Relaxed point defects in Ba2GaSmS5 (Ima2)

Each is one defect in a periodic cell, named by the atoms that it adds and removes. Nearby atoms may have rearranged, and its site needn't be the most stable one. Unless it was free, the lattice is the bulk crystal's, which may come from another functional.

One S vacancy (Ba16Ga8S39Sm8, charge +2), relaxed in r2SCAN:
71
Lattice="0 -8.2469 8.102 0 8.2469 8.102 -13.5887 0 0" pbc="T T T"
Ba -3.396 1.283 2.715
Ba -10.189 -1.249 2.783
S -12.154 1.396 2.876
S -8.226 1.393 2.883
S -5.398 -1.357 2.958
S -1.387 -1.36 2.961
S -3.394 -3.91 3.998
S -10.186 3.981 3.999
Ga -13.546 0.028 4.09
Ga -6.83 0.025 4.091
Sm -10.188 1.566 5.171
S -5.284 1.067 5.301
S -1.506 1.069 5.299
Sm -3.392 -1.386 5.361
S -11.965 -0.801 5.462
S -8.41 -0.807 5.461
Ba -10.191 -2.922 6.714
Ba -3.394 -5.433 6.773
Ba -3.393 2.865 6.776
Ba -10.192 5.418 6.828
S -12.153 -5.502 6.939
S -8.223 -5.504 6.941
S -5.364 -2.788 6.866
S -1.424 -2.79 6.869
S -5.446 5.413 6.897
S -1.346 5.415 6.903
S -11.978 2.616 7.151
S -8.402 2.611 7.158
Ga -13.581 -4.107 8.038
Ga -6.796 -4.104 8.036
S -10.188 -8.032 8.108
S -3.395 -0.251 8.062
Ba -6.582 -0.017 8.109
Ba -0.208 -0.014 8.107
Ga -13.523 4.054 8.085
Ga -6.855 4.054 8.085
S -3.395 7.951 8.071
Ba -6.785 8.223 8.107
Ba -0.003 8.226 8.107
S -5.291 -5.11 9.34
S -1.499 -5.113 9.34
S -12.062 -3.02 9.263
S -8.314 -3.015 9.26
S -5.291 3.081 9.344
S -1.498 3.079 9.344
Sm -10.187 -5.508 9.393
Sm -3.396 -2.766 9.439
S -12.091 5.173 9.406
S -8.287 5.175 9.406
Sm -3.394 5.486 9.481
Sm -10.189 2.947 9.627
S -12.105 1.218 10.78
S -8.28 1.218 10.79
Ba -3.397 1.266 10.847
Ba -10.188 -1.375 10.914
S -5.361 -1.355 10.985
S -1.426 -1.358 10.985
Ba -6.73 -4.099 12.101
Ba -0.06 -4.104 12.102
S -3.394 -3.888 12.112
Ga -13.551 -0.001 12.084
Ga -6.827 -0.003 12.086
Ba -0.077 4.049 12.134
Ba -6.713 4.052 12.135
S -10.19 3.884 12.173
S -12.058 -0.981 13.424
S -8.318 -0.986 13.426
S -5.323 1.026 13.377
S -1.467 1.027 13.375
Sm -3.391 -1.41 13.507
Sm -10.187 1.33 13.578

One S vacancy (Ba16Ga8S39Sm8, charge +1, atomic moments summing to 0.4 μB), loosely relaxed in r2SCAN:
71
Lattice="0 -8.2469 8.102 0 8.2469 8.102 -13.5887 0 0" pbc="T T T"
Ba -3.397 1.282 2.719
Ba -10.187 -1.269 2.791
S -5.382 -1.364 2.949
S -12.155 1.384 2.878
S -8.225 1.383 2.884
S -1.404 -1.365 2.95
S -3.393 -3.918 3.995
S -10.192 3.97 4.011
Ga -13.55 0.012 4.08
Ga -6.826 0.009 4.081
Sm -10.189 1.517 5.239
S -5.283 1.056 5.301
S -1.502 1.059 5.301
Sm -3.393 -1.392 5.357
S -11.987 -0.84 5.445
S -8.391 -0.841 5.448
Ba -10.19 -2.905 6.736
Ba -3.394 -5.422 6.777
Ba -3.397 2.866 6.767
Ba -10.19 5.399 6.821
S -5.372 -2.785 6.862
S -1.42 -2.787 6.867
S -5.404 5.443 6.894
S -1.401 5.456 6.907
S -12.149 -5.508 6.965
S -8.225 -5.511 6.961
S -11.996 2.617 7.149
S -8.381 2.625 7.148
Ga -13.583 -4.107 8.042
Ga -6.795 -4.108 8.04
Ga -13.528 4.079 8.046
S -10.188 -8.04 8.106
S -3.394 -0.249 8.062
Ba -6.648 -0.002 8.113
Ba -0.139 -0.007 8.113
Ga -6.849 4.079 8.051
S -3.399 7.986 8.074
Ba -13.584 8.23 8.108
Ba -6.789 8.222 8.106
S -5.282 -5.099 9.347
S -1.506 -5.105 9.347
S -12.076 -3.029 9.285
S -8.304 -3.034 9.286
S -5.286 3.097 9.327
S -1.503 3.101 9.326
Sm -10.186 -5.512 9.413
Sm -3.397 -2.755 9.446
S -12.082 5.161 9.397
S -8.293 5.166 9.397
Sm -3.386 5.496 9.458
Sm -10.188 2.885 9.557
S -12.129 1.24 10.838
S -8.248 1.242 10.835
Ba -3.395 1.281 10.833
Ba -10.188 -1.327 10.868
S -1.432 -1.353 10.991
S -5.359 -1.349 10.984
Ba -6.741 -4.1 12.111
Ba -0.05 -4.103 12.112
S -3.395 -3.892 12.107
Ga -13.56 -0.001 12.104
Ga -6.818 0 12.101
Ba -6.726 4.047 12.116
Ba -0.057 4.044 12.119
S -10.189 3.869 12.169
S -12.064 -0.998 13.428
S -8.315 -0.998 13.425
S -5.308 1.032 13.384
S -1.481 1.034 13.383
Sm -3.391 -1.398 13.5
Sm -10.191 1.339 13.562

One Ba vacancy (Ba15Ga8S40Sm8, charge -2), relaxed in r2SCAN:
71
Lattice="0 -8.2469 8.102 0 8.2469 8.102 -13.5887 0 0" pbc="T T T"
Ba -10.186 -1.289 2.69
Ba -3.397 1.307 2.767
S -5.351 -1.35 2.888
S -1.437 -1.35 2.891
S -12.187 1.335 2.852
S -8.192 1.334 2.855
Ga -6.779 0.002 4.024
Ga -0.01 0.005 4.025
Ba -13.566 -4.117 4.056
Ba -6.811 -4.119 4.056
S -3.392 -3.889 4.056
S -10.187 3.786 4.05
S -12.076 -1.056 5.268
S -8.3 -1.058 5.269
Sm -3.391 -1.395 5.449
S -5.275 0.96 5.358
S -1.514 0.964 5.358
Sm -10.189 1.34 5.4
Ba -10.19 5.408 6.709
Ba -3.392 -5.411 6.804
Ba -10.191 -2.835 6.829
Ba -3.393 2.842 6.787
S -12.141 -5.463 6.934
S -8.242 -5.466 6.945
S -12.186 2.76 6.929
S -8.187 2.757 6.925
S -1.443 5.497 6.949
S -5.375 -2.782 6.961
S -1.418 -2.783 6.973
S -5.344 5.502 6.956
S -10.187 0.262 8.019
S -10.188 -8.006 8.054
Ga -13.516 -4.098 8.138
Ga -6.861 -4.093 8.136
S -3.395 -0.233 8.11
Ga -6.779 4.123 8.062
Ga -0.009 4.125 8.062
S -3.393 8.048 8.093
Ba -13.458 -0.083 8.172
Ba -6.92 -0.085 8.172
S -12.066 5.135 9.326
S -8.312 5.131 9.325
S -5.298 -5.121 9.382
S -1.49 -5.123 9.386
S -12.006 -3.05 9.395
S -8.367 -3.045 9.396
Sm -10.186 2.673 9.448
S -5.249 3.164 9.373
S -1.539 3.165 9.37
Sm -3.395 5.53 9.448
Sm -10.185 -5.464 9.452
Sm -3.392 -2.743 9.451
Ba -3.394 1.296 10.828
S -5.346 -1.352 10.994
S -1.436 -1.357 10.989
S -12.209 1.412 10.98
S -8.175 1.407 10.987
Ba -13.468 -4.024 12.105
Ba -6.907 -4.023 12.106
S -3.397 -3.89 12.143
Ga -13.555 -0.006 12.102
Ga -6.821 -0.007 12.105
S -10.187 3.872 12.124
Sm -10.189 1.243 13.335
S -12.083 -1.005 13.415
S -8.29 -1.007 13.42
S -5.268 1.005 13.391
S -1.523 0.998 13.39
Sm -3.393 -1.384 13.501
Ba -13.555 0.014 16.157
Ba -6.821 0.016 16.159

One Sm vacancy (Ba16Ga8S40Sm7, charge -3), relaxed in r2SCAN:
71
Lattice="0 -8.2469 8.102 0 8.2469 8.102 -13.5887 0 0" pbc="T T T"
S -12.372 1.309 2.63
S -8.013 1.306 2.634
Ba -3.401 1.3 2.743
S -5.277 -1.336 2.913
S -1.519 -1.338 2.907
Ba -10.191 -1.077 2.891
Ba -13.563 -4.077 4.022
Ba -6.82 -4.08 4.023
Ga -13.578 -0.005 3.999
Ga -6.807 -0.007 4.005
S -3.4 -3.91 4.084
Ba -13.488 4.026 4.069
Ba -6.896 4.027 4.071
S -12.294 -1.326 5.216
S -8.091 -1.329 5.22
S -5.311 1.035 5.312
S -1.487 1.031 5.308
Sm -3.396 -1.381 5.38
Ba -3.397 -5.413 6.799
Ba -10.195 -2.761 6.761
Ba -3.396 2.825 6.809
Ba -10.195 5.337 6.777
S -12.219 -5.451 6.875
S -8.168 -5.452 6.878
S -5.288 -2.735 7.011
S -1.507 -2.738 7.011
S -12.155 2.799 7.022
S -8.233 2.796 7.022
S -5.354 5.457 6.955
S -1.443 5.456 6.955
Ba -13.451 0.006 8.006
Ba -6.934 0.007 8.005
S -10.191 -7.975 8.058
Ga -6.771 -4.115 8.057
Ga -0.025 -4.117 8.058
S -3.395 -0.182 8.088
Ga -13.545 4.129 8.133
Ga -6.841 4.128 8.13
S -3.4 8.039 8.076
Ba -13.571 8.2 8.067
Ba -6.816 8.2 8.065
S -10.192 0.142 8.247
S -12.092 -3.11 9.331
S -8.292 -3.108 9.329
S -5.237 -5.071 9.37
S -1.56 -5.073 9.37
Sm -3.4 -2.716 9.439
Sm -10.19 2.681 9.385
S -5.26 3.171 9.408
S -1.538 3.175 9.412
S -12.075 5.265 9.393
S -8.31 5.261 9.394
Sm -3.399 5.528 9.454
Sm -10.187 -5.477 9.574
Ba -3.399 1.275 10.839
Ba -10.192 -1.306 10.885
S -5.374 -1.389 11.018
S -1.42 -1.394 11.019
S -12.186 1.369 11.014
S -8.206 1.367 11.021
S -10.191 -4.234 12.026
Ga -6.793 -0.012 12.128
Ga -0.004 -0.011 12.126
S -10.194 3.86 12.104
S -3.398 -3.917 12.156
S -12.078 -1.006 13.432
S -8.305 -1.012 13.433
S -5.262 0.979 13.417
S -1.537 0.976 13.417
Sm -3.395 -1.422 13.512
Sm -10.196 1.413 13.512

One Sm vacancy (Ba16Ga8S40Sm7, charge -2, atomic moments summing to 0.6 μB), relaxed in r2SCAN:
71
Lattice="0 -8.2469 8.102 0 8.2469 8.102 -13.5887 0 0" pbc="T T T"
S -12.346 1.325 2.643
S -8.035 1.32 2.639
Ba -3.4 1.293 2.74
S -5.282 -1.337 2.919
S -1.51 -1.338 2.913
Ba -10.191 -1.084 2.916
Ba -13.575 -4.077 4.037
Ba -6.806 -4.08 4.038
Ga -13.568 -0.003 4.002
Ga -6.816 -0.003 4.003
S -3.395 -3.904 4.083
Ba -13.57 4.037 4.072
Ba -6.818 4.035 4.082
S -12.292 -1.317 5.238
S -8.092 -1.315 5.242
S -1.48 1.049 5.296
S -5.318 1.056 5.296
Sm -3.395 -1.377 5.383
Ba -3.4 -5.42 6.801
Ba -10.195 -2.773 6.756
Ba -3.395 2.827 6.811
Ba -10.195 5.386 6.809
S -12.194 -5.459 6.894
S -8.202 -5.462 6.914
S -5.366 5.448 6.941
S -5.305 -2.746 7.015
S -1.498 -2.743 7.023
S -12.115 2.808 7.013
S -8.269 2.809 7.015
S -1.431 5.45 6.951
S -10.194 -8.014 8.043
Ba -13.514 0.032 8.007
Ba -6.873 0.037 8.005
Ga -6.781 -4.123 8.076
Ga -0.019 -4.126 8.07
S -3.401 -0.186 8.081
Ga -13.531 4.124 8.125
Ga -6.852 4.126 8.124
S -3.4 8.023 8.078
Ba -13.585 8.201 8.07
Ba -6.805 8.192 8.067
S -10.193 0.169 8.242
S -5.242 -5.08 9.375
S -1.554 -5.09 9.369
S -12.066 -3.138 9.353
S -8.321 -3.133 9.361
Sm -3.4 -2.722 9.437
Sm -10.187 2.763 9.438
S -5.273 3.161 9.399
S -1.52 3.158 9.403
S -12.07 5.255 9.409
S -8.31 5.26 9.407
Sm -10.186 -5.555 9.456
Sm -3.397 5.519 9.458
Ba -10.198 -1.291 10.842
Ba -3.403 1.283 10.841
S -5.371 -1.383 11.008
S -1.419 -1.381 11
S -12.175 1.368 11.005
S -8.209 1.361 11.001
S -10.187 -4.254 12.017
Ga -6.792 -0.009 12.12
Ga -0.007 -0.004 12.119
S -10.188 3.867 12.12
S -3.389 -3.909 12.152
S -12.075 -1.016 13.405
S -8.315 -1.018 13.404
S -5.273 0.986 13.417
S -1.533 0.98 13.416
Sm -3.397 -1.415 13.515
Sm -10.199 1.392 13.489

One Ga vacancy (Ba16Ga7S40Sm8, charge -3), relaxed in r2SCAN:
71
Lattice="0 -8.2469 8.102 0 8.2469 8.102 -13.5887 0 0" pbc="T T T"
Ba -0.002 0 0.227
Ba -10.231 -1.256 2.757
S -5.417 -1.346 2.847
S -1.578 -1.338 2.844
S -12.016 1.34 2.845
S -8.171 1.346 2.844
Ba -3.36 1.26 2.756
Ba -6.792 -4.095 4.043
Ga -6.794 0.001 4.034
Ba -6.799 4.096 4.043
S -3.425 -3.922 4.062
Ba -13.555 -3.781 4.052
Ba -0.036 3.783 4.052
S -10.167 3.921 4.063
Sm -3.257 -1.29 5.347
S -12.015 -1.008 5.288
S -8.292 -1.025 5.319
S -5.297 1.027 5.318
S -1.577 1.01 5.288
Sm -10.334 1.289 5.345
S -8.136 -5.43 6.84
Ba -3.408 -5.411 6.777
Ba -10.22 -2.815 6.803
Ba -3.371 2.816 6.805
Ba -10.183 5.413 6.775
S -5.457 5.43 6.84
S -12.153 -5.49 6.961
S -1.435 -2.799 6.951
S -5.322 -2.734 6.96
S -8.272 2.735 6.96
S -12.154 2.801 6.951
S -1.436 5.491 6.961
Ba -0.001 0.001 7.824
S -10.115 -8.016 8.045
S -3.477 8.015 8.046
Ga -13.57 -4.138 8.08
Ga -6.781 -4.079 8.068
S -3.371 -0.235 8.123
Ba -6.796 0.001 8.087
S -10.223 0.235 8.122
Ga -6.812 4.08 8.068
Ga -0.019 4.139 8.08
S -1.516 -5.179 9.32
S -12.074 5.18 9.319
S -5.274 -5.118 9.358
S -12.098 -3.142 9.408
S -8.275 -3.04 9.363
S -5.319 3.04 9.364
S -1.491 3.144 9.408
S -8.32 5.119 9.358
Sm -10.252 -5.539 9.512
Sm -3.386 -2.733 9.454
Sm -10.206 2.732 9.456
Sm -3.339 5.538 9.512
Ba -10.249 -1.286 10.856
Ba -3.342 1.288 10.854
S -5.354 -1.365 10.991
S -8.235 1.366 10.992
S -1.424 -1.421 11.068
S -12.169 1.423 11.071
S -3.412 -3.911 12.116
Ga -6.795 0 12.094
Ga -0.002 0 12.15
S -10.179 3.912 12.115
S -8.317 -0.989 13.383
S -5.272 0.99 13.383
Sm -3.387 -1.411 13.505
S -12.052 -0.93 13.473
S -1.541 0.93 13.473
Sm -10.206 1.411 13.503
Ba -6.795 0 16.18

One Ga vacancy (Ba16Ga7S40Sm8, charge -2, atomic moments summing to 0.6 μB), loosely relaxed in r2SCAN:
71
Lattice="0 -8.2469 8.102 0 8.2469 8.102 -13.5887 0 0" pbc="T T T"
Ba 0 0.001 0.196
S -5.428 -1.364 2.85
Ba -10.231 -1.241 2.751
Ba -3.362 1.242 2.751
S -8.163 1.365 2.847
S -1.583 -1.349 2.91
S -12.009 1.352 2.905
Ba 0.001 -3.893 4.04
Ga -6.796 0.001 4.027
Ba 0 3.897 4.036
S -3.433 -3.95 4.056
S -10.159 3.95 4.057
Sm -3.298 -1.372 5.341
S -8.317 -0.994 5.318
S -12.099 -0.905 5.281
S -1.492 0.896 5.281
S -5.275 0.996 5.317
Sm -10.298 1.369 5.341
S -8.144 -5.418 6.814
Ba -3.41 -5.425 6.787
Ba -10.246 -2.79 6.786
Ba -3.344 2.79 6.784
Ba -10.181 5.425 6.787
S -5.445 5.418 6.814
S -1.43 -2.805 6.949
S -12.165 2.803 6.949
S -12.147 -5.488 6.974
S -5.326 -2.738 6.965
S -8.266 2.739 6.965
S -1.446 5.49 6.975
Ba -13.587 -0.004 7.945
S -10.127 -8.006 8.059
Ga -13.58 -4.139 8.088
Ga -6.786 -4.095 8.064
S -3.359 -0.234 8.103
Ba -6.797 0 8.084
S -10.231 0.236 8.106
Ga -6.806 4.097 8.063
Ga -0.013 4.14 8.087
S -3.464 8.007 8.059
S -1.511 -5.178 9.341
S -8.301 -3.06 9.336
S -5.289 3.063 9.334
S -12.081 5.179 9.34
S -5.273 -5.117 9.363
S -12.1 -3.121 9.396
S -1.493 3.125 9.396
S -8.318 5.119 9.362
Sm -10.249 -5.53 9.509
Sm -3.386 -2.74 9.454
Sm -10.204 2.741 9.453
Sm -3.342 5.533 9.51
Ba -10.231 -1.279 10.853
Ba -3.36 1.28 10.853
S -5.361 -1.361 10.973
S -8.23 1.361 10.973
S -1.422 -1.411 11.055
S -12.168 1.413 11.057
Ba -6.789 -4.137 12.136
S -3.388 -3.924 12.125
Ga -6.796 0 12.1
Ga -0.001 0.001 12.147
S -10.202 3.925 12.124
Ba -6.804 4.138 12.136
S -8.321 -0.978 13.39
S -5.27 0.978 13.39
Sm -3.384 -1.41 13.509
S -12.06 -0.948 13.466
S -1.53 0.948 13.466
Sm -10.207 1.411 13.509
Ba -6.796 0 16.181

One interstitial S atom (Ba16Ga8S41Sm8, charge -2), loosely relaxed in r2SCAN:
73
Lattice="0 -8.2469 8.102 0 8.2469 8.102 -13.5887 0 0" pbc="T T T"
S -3.084 -0.041 0.095
Ba -10.193 -1.318 2.748
S -12.28 1.318 2.778
Ba -3.352 1.327 2.785
S -5.382 -1.318 2.939
S -8.279 1.256 2.902
S -1.447 -1.38 3.07
Ba -6.793 3.905 3.902
S -3.49 -3.935 4.119
Ga -13.583 0.019 4.075
Ga -6.813 -0.004 4.091
S -10.235 3.833 4.051
S -12.046 -0.998 5.308
S -5.301 1.063 5.337
S -8.301 -1.063 5.361
S -1.495 1.039 5.365
Sm -3.397 -1.384 5.463
Sm -10.206 1.342 5.482
S -7.255 5.522 6.336
S -1.054 5.489 6.582
Ba -3.359 -5.419 6.831
Ba -10.222 -2.848 6.84
S -1.341 -2.758 6.792
Ba -3.35 2.907 6.813
Ba -10.181 5.44 6.761
S -8.258 -5.47 6.94
S -5.348 -2.776 7.022
S -12.157 2.717 7.03
S -12.257 -5.479 7.071
S -8.395 2.465 7.132
S -4.524 5.577 7.32
Ga -6.952 4.088 7.984
Ga -13.58 4.174 8.04
Ba -6.812 8.109 7.999
S -10.207 -8.012 8.135
Ga -6.826 -4.157 8.078
Ga -0.055 -4.035 8.134
S -3.409 -0.225 8.094
Ba -6.768 -0.031 8.12
Ba -0.006 -0.011 8.098
S -10.357 0.082 8.108
Ba -13.517 8.15 8.079
S -5.295 -5.215 9.317
S -5.341 3.14 9.27
S -1.618 -4.91 9.435
S -8.333 -3.16 9.396
S -12.068 -3.122 9.411
Sm -10.192 2.682 9.437
S -1.549 3.247 9.365
S -12.11 5.179 9.375
Sm -10.226 -5.539 9.481
Sm -3.513 -2.701 9.55
S -8.4 4.954 9.522
Sm -3.371 5.571 9.649
S -8.068 1.394 10.681
Ba -10.18 -1.23 10.829
Ba -3.459 1.32 10.826
S -1.386 -1.313 10.87
S -5.477 -1.34 11.009
S -12.203 1.421 10.976
Ba -13.551 -4.145 12.089
S -3.464 -3.857 12.146
Ga -0.013 0.004 12.082
Ga -6.867 0.105 12.106
Ba -6.829 4.063 12.126
Ba -0.023 4.124 12.143
S -10.281 3.926 12.192
S -8.627 -0.487 13.319
S -1.485 1.089 13.346
S -12.036 -0.903 13.37
S -5.287 0.995 13.443
Sm -10.409 1.521 13.53
Sm -3.254 -1.339 13.612

One interstitial S atom (Ba16Ga8S41Sm8, charge -1, atomic moments summing to 0.6 μB), loosely relaxed in r2SCAN:
73
Lattice="0 -8.2469 8.102 0 8.2469 8.102 -13.5887 0 0" pbc="T T T"
S -2.96 -0.102 0.13
Ba -10.247 -1.322 2.759
S -8.286 1.206 2.849
S -12.292 1.311 2.776
Ba -3.366 1.332 2.805
S -5.355 -1.31 2.978
S -1.471 -1.379 3.171
S -3.47 -3.939 4.137
Ga -6.822 -0.005 4.097
Ga -0.038 0.081 4.121
S -10.177 3.808 4.055
S -12.086 -0.961 5.335
S -8.322 -1.068 5.356
S -5.338 1.087 5.355
S -1.537 1.134 5.395
Sm -3.406 -1.352 5.484
Sm -10.226 1.312 5.492
S -6.858 5.311 6.362
S -1.179 5.456 6.586
S -8.235 -5.454 6.815
Ba -3.323 -5.441 6.835
Ba -10.261 -2.863 6.82
Ba -3.479 3.079 6.764
Ba -10.023 5.399 6.754
S -1.377 -2.747 6.88
S -5.339 -2.788 7.022
S -12.148 2.738 6.989
S -12.254 -5.502 7.053
S -8.438 2.447 7.199
S -4.634 6.044 7.42
Ga -6.824 -4.188 8.025
Ga 0 4.174 7.993
S -10.185 -8.017 8.111
S -3.435 -0.187 8.084
Ba -6.801 -0.078 8.121
Ba -0.041 0.034 8.104
S -10.377 0.077 8.124
Ga -7.021 3.976 8.1
Ba -13.448 8.098 8.05
Ga -0.053 -4.068 8.154
S -5.326 -5.315 9.246
S -8.346 -3.192 9.33
S -1.556 3.246 9.321
S -5.288 3.259 9.302
S -12.115 5.19 9.313
S -12.06 -3.157 9.429
Sm -10.261 -5.55 9.484
S -1.62 -4.924 9.469
Sm -3.48 -2.681 9.485
Sm -10.237 2.684 9.462
S -8.42 4.994 9.526
Sm -3.341 5.555 9.712
S -8.08 1.421 10.749
Ba -10.155 -1.261 10.825
Ba -3.452 1.344 10.793
S -1.405 -1.326 10.882
S -5.469 -1.314 10.956
S -12.194 1.375 10.995
Ba -6.82 -4.367 11.862
Ba -13.529 -4.142 12.124
S -3.542 -3.806 12.116
Ga -13.577 -0.05 12.093
Ga -6.835 0.099 12.111
S -10.331 3.913 12.173
Ba -6.823 4.11 12.153
Ba -0.035 4.105 12.157
S -8.547 -0.602 13.344
S -1.472 1.061 13.324
S -12.017 -1.003 13.368
S -5.246 0.987 13.435
Sm -3.238 -1.29 13.478
Sm -10.359 1.472 13.515
Ba -6.884 -0.035 16.125

One interstitial Ba atom (Ba17Ga8S40Sm8, charge +2), loosely relaxed in r2SCAN:
73
Lattice="0 -8.2469 8.102 0 8.2469 8.102 -13.5887 0 0" pbc="T T T"
Ba -6.575 -0.067 0.18
Ba -0.127 -0.105 0.156
Ba -10.201 -1.289 2.655
S -5.297 -1.293 2.818
S -1.449 -1.304 2.829
Ba -3.352 1.312 2.762
S -12.224 1.268 2.857
S -8.24 1.265 2.856
Ba -6.557 -3.943 3.901
Ba -0.112 -3.92 3.917
S -3.365 -3.874 3.991
Ga -6.799 -0.042 4.015
S -10.168 3.854 4.014
Ba -6.735 4.03 4.034
Ga -0.002 -0.064 4.069
Ba -0.04 4.091 4.099
S -3.35 4.211 4.138
S -8.29 -1.173 5.211
S -12.039 -1.133 5.246
S -5.279 1.017 5.248
S -1.505 0.961 5.328
Sm -3.393 -1.352 5.422
Sm -10.187 1.345 5.399
Ba -3.366 -5.495 6.707
Ba -10.152 5.427 6.725
S -5.314 -2.866 6.775
S -1.438 -2.777 6.849
S -12.171 2.77 6.829
Ba -3.374 2.76 6.838
S -8.21 2.772 6.893
Ba -10.139 -2.754 6.985
S -1.437 5.464 7.029
S -5.335 5.456 7.057
S -12.145 -5.25 7.452
S -8.267 -5.191 7.767
Ba -6.739 0.025 7.917
Ba -13.557 -0.003 7.998
S -10.198 0.251 8.002
S -3.352 8.045 8.015
S -3.406 -0.241 8.092
Ga -6.783 4.05 8.097
Ga -13.565 4.055 8.063
Ga -0.092 -3.871 8.265
Ga -6.649 -3.796 8.347
Sm -3.355 -2.801 9.313
S -12.011 5.042 9.336
S -5.153 -5.078 9.371
S -1.561 -5.073 9.386
Sm -10.132 2.649 9.425
S -5.202 3.126 9.372
S -1.496 3.085 9.371
S -8.309 5.067 9.387
Sm -3.352 5.459 9.395
S -12.221 -2.786 9.53
S -7.89 -2.408 9.505
Sm -10.317 -5.52 9.636
S -7.893 1.26 10.61
S -12.291 1.226 10.733
Ba -10.14 -1.217 10.881
Ba -3.368 1.269 10.875
S -5.018 -1.528 11.112
S -1.665 -1.435 11.149
Ga -6.669 -0.283 11.791
Ga -0.08 -0.162 11.897
S -10.322 3.533 12.307
S -7.989 -1.467 13.187
S -12.267 -1.275 13.264
S -5.434 1.003 13.342
S -0.946 1.38 13.374
Sm -3.471 -1.602 13.531
Sm -11.741 1.439 13.535
Ba -8.478 1.456 13.589
S -10.324 0.278 15.868

One interstitial Ba atom (Ba17Ga8S40Sm8, charge +1, atomic moments summing to 0.5 μB), loosely relaxed in r2SCAN:
73
Lattice="0 -8.2469 8.102 0 8.2469 8.102 -13.5887 0 0" pbc="T T T"
Ba -0.09 -0.09 0.116
Ba -6.601 -0.071 0.168
Ba -10.201 -1.307 2.676
S -5.307 -1.302 2.813
S -1.437 -1.31 2.823
Ba -3.352 1.292 2.75
S -12.233 1.272 2.862
S -8.228 1.264 2.864
Ba -6.574 -3.949 3.901
Ba -0.109 -3.932 3.916
S -3.37 -3.876 3.997
Ga -6.792 -0.049 4.015
S -10.165 3.848 4.005
Ba -6.731 4.024 4.025
Ga -0.001 -0.064 4.069
Ba -0.032 4.108 4.076
S -3.346 4.199 4.138
S -8.282 -1.165 5.225
S -12.04 -1.12 5.262
S -1.518 0.94 5.332
S -5.267 0.996 5.255
Sm -3.384 -1.365 5.424
Sm -10.188 1.359 5.415
Ba -3.358 -5.501 6.706
Ba -10.163 5.424 6.729
S -5.31 -2.869 6.789
S -12.212 2.769 6.791
Ba -3.375 2.758 6.836
S -1.431 -2.793 6.853
S -8.18 2.779 6.864
Ba -10.136 -2.741 7.006
S -1.459 5.464 7.031
S -5.313 5.458 7.051
S -12.064 -5.252 7.437
S -8.279 -5.181 7.741
Ba -6.74 0.026 7.915
Ba -13.555 -0.018 7.992
S -10.188 0.268 8.025
S -3.348 8.054 8.001
S -3.404 -0.252 8.093
Ga -13.575 4.053 8.056
Ga -6.778 4.057 8.093
Ga -0.048 -3.908 8.244
Ga -6.664 -3.802 8.355
Sm -3.339 -2.803 9.327
S -12.027 5.043 9.327
S -5.151 -5.073 9.373
S -1.545 -5.082 9.372
S -5.189 3.144 9.37
S -1.527 3.115 9.371
S -8.308 5.066 9.378
Sm -3.361 5.479 9.394
S -12.233 -2.755 9.518
S -7.91 -2.418 9.514
Sm -10.125 2.637 9.515
Sm -10.297 -5.565 9.621
S -7.849 1.28 10.625
S -12.362 1.258 10.687
Ba -10.152 -1.195 10.943
Ba -3.367 1.266 10.89
S -5.018 -1.519 11.107
S -1.665 -1.421 11.135
Ga -6.661 -0.276 11.829
Ga -0.083 -0.155 11.923
S -10.311 3.637 12.251
S -7.963 -1.482 13.217
S -12.319 -1.309 13.29
S -5.442 1.015 13.358
Sm -11.705 1.447 13.444
S -0.988 1.365 13.379
Sm -3.459 -1.588 13.516
Ba -8.586 1.434 13.555
S -10.297 0.222 15.953

One interstitial Sm atom (Ba16Ga8S40Sm9, charge +3), loosely relaxed in r2SCAN:
73
Lattice="0 -8.2469 8.102 0 8.2469 8.102 -13.5887 0 0" pbc="T T T"
Ba -0.182 -0.062 0.151
Ba -6.546 -0.043 0.156
Ba -10.16 -1.171 2.567
S -5.3 -1.268 2.814
S -1.44 -1.273 2.819
S -12.144 1.329 2.782
S -8.203 1.338 2.812
Ba -3.369 1.293 2.767
Ba -6.592 -3.879 3.927
Ba -0.143 -3.884 3.929
S -3.367 -3.834 4.019
Ga -13.542 -0.005 4.001
Ga -6.786 -0.004 4.003
S -10.166 3.897 4.082
Ba -0.02 4.047 4.098
Ba -6.718 4.059 4.092
S -3.378 4.156 4.158
S -12.005 -1.123 5.16
S -8.312 -1.137 5.162
S -5.286 0.985 5.312
S -1.445 0.994 5.31
Sm -3.366 -1.331 5.438
Sm -10.153 1.342 5.391
Ba -3.362 -5.48 6.72
Ba -10.163 5.436 6.738
Ba -10.166 -2.806 6.883
S -5.303 -2.797 6.863
S -1.428 -2.791 6.863
S -12.108 2.745 6.933
S -8.204 2.744 6.926
Ba -3.368 2.722 6.88
S -5.337 5.449 7.048
S -1.393 5.435 7.038
S -12.13 -5.306 7.495
S -8.221 -5.306 7.516
S -3.363 8.047 7.931
Ba -13.533 -0.048 7.961
Ba -6.785 -0.046 7.972
S -10.158 0.195 7.986
S -3.367 -0.233 8.12
Ga -13.536 4.045 8.125
Ga -6.782 4.05 8.123
Ga -6.663 -3.913 8.272
Ga -0.081 -3.91 8.277
Sm -3.378 -2.782 9.309
S -5.161 -5.077 9.392
S -1.586 -5.061 9.4
Sm -10.158 2.617 9.362
S -5.218 3.125 9.415
S -1.517 3.126 9.414
S -11.977 5.041 9.397
S -8.349 5.035 9.395
Sm -3.372 5.478 9.416
S -12.192 -2.803 9.508
S -8.107 -2.766 9.499
Sm -10.186 -5.314 9.654
S -12.323 1.225 10.716
S -8.004 1.233 10.723
Ba -10.154 -1.206 10.884
Ba -3.366 1.281 10.932
S -1.671 -1.491 11.137
S -5.053 -1.463 11.155
Ga -6.636 -0.174 11.875
Ga -0.097 -0.191 11.857
S -10.173 3.334 12.386
S -12.298 -1.297 13.249
S -8.025 -1.286 13.262
S -1.03 1.33 13.343
S -5.72 1.356 13.357
Sm -3.356 -1.718 13.52
Sm -11.81 1.394 13.521
Sm -8.528 1.406 13.531
S -10.167 0.32 15.617
